Relaxed surfaces of Al2SbAs (I-42d)

Miller indices refer to the conventional cell with roughly a = 6.0 Å, c = 11.9 Å. A slab's termination, or an adsorbate's site, needn't be the most stable one. Unless it was free, the lattice is the bulk crystal's, which may come from another functional.

A (110) slab (12 Al, 6 As and 6 Sb atoms), relaxed in r2SCAN:
24
Lattice="7.2459 0 0 -2.3929 6.8394 0 0 0 24.9815" pbc="T T F"
Sb 1.331 6.792 6.933
As -1.173 3.381 7.088
Al -0.929 5.698 7.712
Al 3.943 2.451 7.81
Al -0.02 2.708 9.159
As 2.335 3.483 9.334
Al 2.256 5.98 9.32
Sb 7.142 0.071 9.42
Al 3.487 2.534 11.346
As 3.545 0.049 11.375
Sb 5.989 3.471 11.421
Al -1.204 6.13 11.62
Al 2.419 6.13 13.362
As 7.168 0.049 13.606
Al -0.136 2.534 13.635
Sb 2.366 3.471 13.561
Sb 3.519 0.071 15.562
As 5.958 3.483 15.648
Al -1.367 5.98 15.662
Al 3.603 2.708 15.822
Al 0.32 2.451 17.171
Al 2.694 5.698 17.269
As 2.45 3.381 17.893
Sb -2.291 6.792 18.048

A (102) slab (20 Al, 10 As and 10 Sb atoms), relaxed in r2SCAN:
40
Lattice="5.93 0 0 0 16.7434 0 0 0 22.87" pbc="T T F"
Sb 0.09 0.011 6.918
Sb 0.022 12.492 6.91
As 0.03 8.363 7.136
As 0.101 4.251 7.154
Al 4.82 2.233 7.683
Al 4.663 14.651 7.73
Al 4.892 6.284 7.782
Al 4.741 10.334 7.831
Al 1.323 8.477 9.231
Al 1.464 12.525 9.179
As 2.823 10.451 9.342
As 2.821 14.618 9.323
Al 1.337 16.619 9.296
Sb 2.82 2.089 9.355
Al 1.197 4.2 9.362
Sb 2.821 6.294 9.378
Al 4.332 14.73 11.302
Al 4.498 2.078 11.435
Al 4.162 10.45 11.435
Sb 5.842 12.531 11.364
As 5.837 16.722 11.362
As 5.837 4.178 11.508
Sb 5.842 8.369 11.506
Al 4.332 6.17 11.568
Sb 2.82 2.068 13.515
As 2.821 6.282 13.547
As 2.823 10.449 13.529
Sb 2.821 14.606 13.492
Al 1.197 16.7 13.508
Al 1.337 4.281 13.574
Al 1.323 12.423 13.639
Al 1.464 8.375 13.691
Al 4.741 10.567 15.039
Al 4.663 6.249 15.14
Al 4.892 14.616 15.088
Al 4.82 1.923 15.187
As 0.03 12.537 15.734
As 0.101 16.649 15.716
Sb 0.09 4.146 15.952
Sb 0.022 8.408 15.96

A (211) slab (16 Al, 8 As and 8 Sb atoms), relaxed in r2SCAN with the first 12 atoms held:
32
Lattice="7.2459 0 0 -0.0336 11.0829 0 0 0 24.3745" pbc="T T F"
Sb 2.393 6.331 10.375
Al 7.157 7.246 10.63
As 1.196 2.372 11.021
Al 6.088 3.122 11.21
As 7.212 9.496 11.668
Al 4.857 10.164 12.059
Sb 6.016 5.538 12.315
Al 3.534 6.37 12.774
Sb 4.819 1.579 12.962
Al 2.338 2.494 13.218
As 3.589 8.703 13.609
Al 1.235 9.453 13.797
Sb 1.037 3.376 7.057
Sb 0.321 0.586 7.462
Al 6.314 4.74 8.165
As 6.311 7.177 8.255
Al 5.262 0.985 8.547
As 4.669 3.24 9.117
Al 4.169 7.764 9.108
Al 2.27 3.823 9.399
Sb 3.604 10.288 9.644
Al 1.056 0.092 10.074
As 2.357 4.788 14.23
Al 7.217 5.49 14.731
Sb 1.144 0.784 14.831
Al 6.005 1.716 15.493
Al 5.158 9.2 15.474
Al 3.919 3.776 15.831
Sb 0.187 7.943 15.752
Al 3.223 1.328 16.292
As 6.208 4.01 16.403
As 5.001 11.055 17.005

A (103) slab (32 Al, 16 As and 16 Sb atoms), relaxed in r2SCAN with the first 22 atoms held:
64
Lattice="11.083 0 0 3.1728 11.4276 0 0 0 27.4057" pbc="T T F"
As 11.843 2.866 11.652
As 13.43 8.58 11.652
Al 3.093 3.596 12.062
Al 4.679 9.31 12.062
As 4.715 1.768 12.472
As 6.302 7.482 12.472
Al 6.965 2.682 12.968
Al 8.552 8.396 12.968
Sb 8.67 0.67 13.293
Sb 10.257 6.384 13.293
Al 11.086 1.698 13.703
Al 12.672 7.412 13.703
Sb 3.129 5.286 14.113
Sb 4.715 10.999 14.113
Al 4.041 0.417 14.438
Al 5.627 6.13 14.438
As 7.084 4.187 14.933
As 8.67 9.901 14.933
Al 9.417 4.918 15.344
Al 11.003 10.632 15.344
As 11.039 3.089 15.754
As 12.625 8.803 15.754
Sb 1.256 2.186 7.249
Sb 3.212 8.397 7.259
Al 3.505 10.995 7.79
As 5.53 1.259 8.184
Al 3.661 2.798 8.331
As 7.189 6.965 8.259
Al 5.522 8.657 8.422
As 11.111 6.066 8.993
As 9.442 0.418 9.182
Al 7.584 2.025 9.171
Al 9.285 7.596 9.259
Al 2.161 7.185 9.558
Al 0.501 1.545 9.687
Sb 3.83 5.02 9.873
Sb 5.476 10.807 10.014
Al 4.786 0.393 10.373
Al 6.307 6.034 10.372
Sb 7.952 3.999 10.85
Sb 9.481 9.695 10.832
Al 10.495 4.906 11.069
Al 11.998 10.515 11.168
Al 3.766 9.712 16.234
Al 2.165 4.153 16.341
Sb 3.883 2.07 16.544
Sb 5.495 7.71 16.582
Al 6.309 3.051 17.034
Al 7.926 8.659 17.032
Sb 7.896 0.893 17.388
Sb 9.536 6.519 17.541
Al 10.549 1.826 17.711
Al 12.088 7.505 17.853
Al 3.115 0.188 18.188
Al 4.636 5.814 18.192
As 3.887 11.183 18.209
As 2.267 5.447 18.426
Al 9.95 10.505 18.994
Al 8.498 4.529 19.072
As 6.114 4.179 19.2
As 7.643 9.909 19.171
Al 9.689 0.055 19.622
Sb 10.257 2.769 20.149
Sb 11.794 9.091 20.153
